Relaxed surfaces of AgMg2GaTe4 (I-42m)

Miller indices refer to the conventional cell with roughly a = 6.5 Å, c = 12.6 Å. A slab's termination, or an adsorbate's site, needn't be the most stable one. Unless it was free, the lattice is the bulk crystal's, which may come from another functional.

A (110) slab (3 Ag, 3 Ga, 6 Mg and 12 Te atoms), relaxed in r2SCAN+rVV10 with the first 8 atoms held:
24
Lattice="7.6766 0 0 -2.3356 7.3127 0 0 0 25.8251" pbc="T T F"
Te 6.467 0.884 11.728
Mg 3.838 0 11.834
Mg -1.168 3.656 11.834
Te 1.461 4.54 11.939
Ag 0 0 14.097
Te 2.607 1.03 14.097
Ga 2.67 3.656 14.097
Te 5.153 4.515 14.097
Te 1.569 4.461 6.793
Te 6.592 0.792 7.358
Mg -0.667 3.487 7.881
Mg 1.816 6.887 7.881
Ag 2.392 3.86 9.355
Te 2.488 0.95 9.598
Te 5.193 4.653 9.598
Ga -2.298 7.285 9.568
Te 1.408 4.578 16.195
Mg 3.778 0.043 16.445
Te 6.427 0.913 16.432
Mg 6.45 3.701 16.445
Ag 3.093 3.348 17.986
Ga -1.962 7.04 18.037
Te 2.555 0.782 18.824
Te 5.374 4.641 18.824

A (102) slab (5 Ag, 5 Ga, 10 Mg and 20 Te atoms), relaxed in r2SCAN+rVV10:
40
Lattice="6.4032 0 0 0 17.8248 0 0 0 23.4861" pbc="T T F"
Te 4.917 8.919 6.907
Te 4.712 13.413 6.967
Te 5.004 4.291 7.186
Te 4.724 17.563 7.269
Ag 3.688 6.668 7.809
Mg 3.569 11.039 7.815
Mg 3.566 2.153 7.993
Ga 3.543 15.396 7.983
Mg 6.183 8.747 9.296
Ga 6.292 4.357 9.413
Te 1.423 6.479 9.387
Ag 6.026 13.131 9.409
Mg 6.366 17.629 9.542
Te 1.392 2.162 9.593
Te 1.477 10.994 9.59
Te 1.534 15.325 9.57
Te 4.811 4.315 11.627
Mg 3.083 6.514 11.574
Ag 3.206 2.012 11.743
Te 4.608 8.832 11.669
Ga 2.98 10.924 11.743
Te 4.608 13.016 11.817
Mg 3.083 15.334 11.912
Te 4.811 17.533 11.859
Te 1.392 1.861 13.893
Mg 6.366 4.219 13.944
Te 1.534 6.523 13.916
Te 1.477 10.854 13.896
Ag 6.026 8.717 14.077
Te 1.423 15.369 14.099
Ga 6.292 17.491 14.073
Mg 6.183 13.101 14.19
Mg 3.566 1.87 15.493
Ga 3.543 6.453 15.503
Mg 3.569 10.81 15.671
Ag 3.688 15.18 15.677
Te 4.724 4.285 16.217
Te 5.004 17.558 16.301
Te 4.712 8.435 16.519
Te 4.917 12.929 16.579

A (101) slab (6 Ag, 6 Ga, 12 Mg and 24 Te atoms), relaxed in r2SCAN+rVV10 with the first 26 atoms held:
48
Lattice="7.6766 0 0 -2.3356 11.6395 0 0 0 31.4678" pbc="T T F"
Mg 3.838 5.284 11.467
Mg -1.168 11.104 11.467
Te 1.21 4.646 12.088
Te 3.88 10.466 12.088
Ag 5.006 1.225 12.889
Ag 0 7.045 12.889
Te 2.399 0.578 13.691
Te 5.069 6.398 13.691
Mg 1.168 2.987 14.312
Mg 3.838 8.806 14.312
Te 6.216 2.514 15.065
Te 1.21 8.334 15.065
Ga 5.006 4.748 15.734
Ga 0 10.568 15.734
Te 2.524 4.208 16.402
Te 5.194 10.028 16.402
Mg 6.174 0.69 17.156
Mg 1.168 6.509 17.156
Te 3.545 0.052 17.777
Te 6.216 5.872 17.777
Ag 2.336 2.451 18.579
Ag 5.006 8.271 18.579
Te -0.272 1.804 19.38
Te 2.399 7.623 19.38
Mg 6.174 4.212 20.001
Mg 1.168 10.032 20.001
Te 0.079 5.032 7.8
Te 2.54 10.588 7.771
Ag 7.18 0.05 8.297
Mg 4.143 1.223 9.058
Mg -1.112 7.026 9.143
Te 3.822 6.97 9.262
Te 1.417 1.401 9.458
Ga 0.083 3.687 9.926
Ga 2.756 9.212 10.031
Te 5.308 2.997 10.738
Te 0.218 8.821 10.735
Te 3.513 3.793 20.712
Te -1.5 9.641 20.747
Ga 2.208 5.986 21.447
Ga 7.375 0.301 21.537
Te 2.448 11.481 22.009
Te -0.194 5.313 22.201
Mg 5.746 7.419 22.268
Mg 2.874 1.811 22.46
Ag 2.776 9.156 23.154
Te 3.477 6.696 23.641
Te 0.635 1.166 23.725

A (001) slab (3 Ag, 3 Ga, 6 Mg and 12 Te atoms), relaxed in r2SCAN+rVV10:
24
Lattice="6.4032 0 0 0 6.4032 0 0 0 32.9976" pbc="T T F"
Te 1.857 1.558 8.646
Te 4.546 4.846 8.646
Mg 0 3.202 9.637
Ag 0 0 10.112
Ga 3.202 3.202 10.131
Te 4.777 1.733 11.78
Te 1.626 4.67 11.78
Mg 3.202 0 13.309
Mg 0 3.202 13.484
Te 1.556 1.501 14.998
Te 4.847 4.903 14.998
Ga 0 0 16.499
Ag 3.202 3.202 16.499
Te 4.847 1.501 18
Te 1.556 4.903 18
Mg 0 3.202 19.514
Mg 3.202 0 19.689
Te 1.626 1.733 21.218
Te 4.777 4.67 21.218
Ag 0 0 22.886
Ga 3.202 3.202 22.867
Mg 0 3.202 23.36
Te 4.546 1.558 24.351
Te 1.857 4.846 24.351
